Trigonal FrKAu2Te2 from first principles

FrKAu2Te2 was derived from FrKAg2Te2 (P-3m1; itself a constructed crystal) by replacing Ag by Au.

Structure relaxed by r2SCAN in the program VASP. Relaxed separately: PBEsol (VASP), the machine-learned potential PET-MAD-S 1.6 and MS-B86bl (VASP).

Computing times, on virtual CPUs of a shared Intel Xeon server
Method | k-points | One run
r2SCAN (VASP) | 6×6×3 | 2.7 min on 1 CPU
PBEsol (VASP) | 6×6×3 | 52 s on 1 CPU
MS-B86bl (VASP) | 6×6×3 | 2.5 min on 1 CPU
HSE06 (VASP) | 3×3×2 | 1.9 min on 6 CPUs
PET-MAD-S 1.6 | n/a | under 1 s on 1 CPU
One run is the wall time to compute the 6-atom cell from scratch, at fixed geometry with those k-points, plus any analysis of its bands, orbitals and charges, which differs between methods. Semilocal runs correct the energies, forces and stresses of HSE06 (VASP) for a coarse k-mesh, and a single run's time leaves them out.

MS-B86bl is a meta-GGA “made simple”, meant for molecules on metals.

The crystal is trigonal (P-3m1). Its primitive cell in POSCAR format:
FrKAu2Te2
1.0
4.7379 0 0
-2.369 4.1032 0
0 0 10.7036
K Au Te Fr
1 2 2 1
Direct
0 0 0.5
0.3333 0.6667 0.2743
0.6667 0.3333 0.7257
0.3333 0.6667 0.7269
0.6667 0.3333 0.2731
0 0 0

At 0 K, PBEsol finds no imaginary vibration at the zone centre, though PET-MAD-S 1.6 finds it unstable, with imaginary vibration in a supercell of 24 atoms (down to 42i cm⁻¹).

Property | r2SCAN | PBEsol | PET-MAD-S 1.6 | MS-B86bl
Formation energy (eV/atom) | −0.758 | −0.610 | −0.743 | −0.683
Volume per atom (Å³) | 34.68 | 33.55 | 34.48 | 35.85
Bulk modulus (GPa) | 31 | 32 | 32 | n/a
Shear modulus (GPa) | 14 | 14 | 14 | n/a
Debye temperature from elasticity (K) | 143 | 142 | 140 | n/a

It has no band gap in r2SCAN. The hybrid HSEsol in the program VASP has no result, as it failed a test of convergence.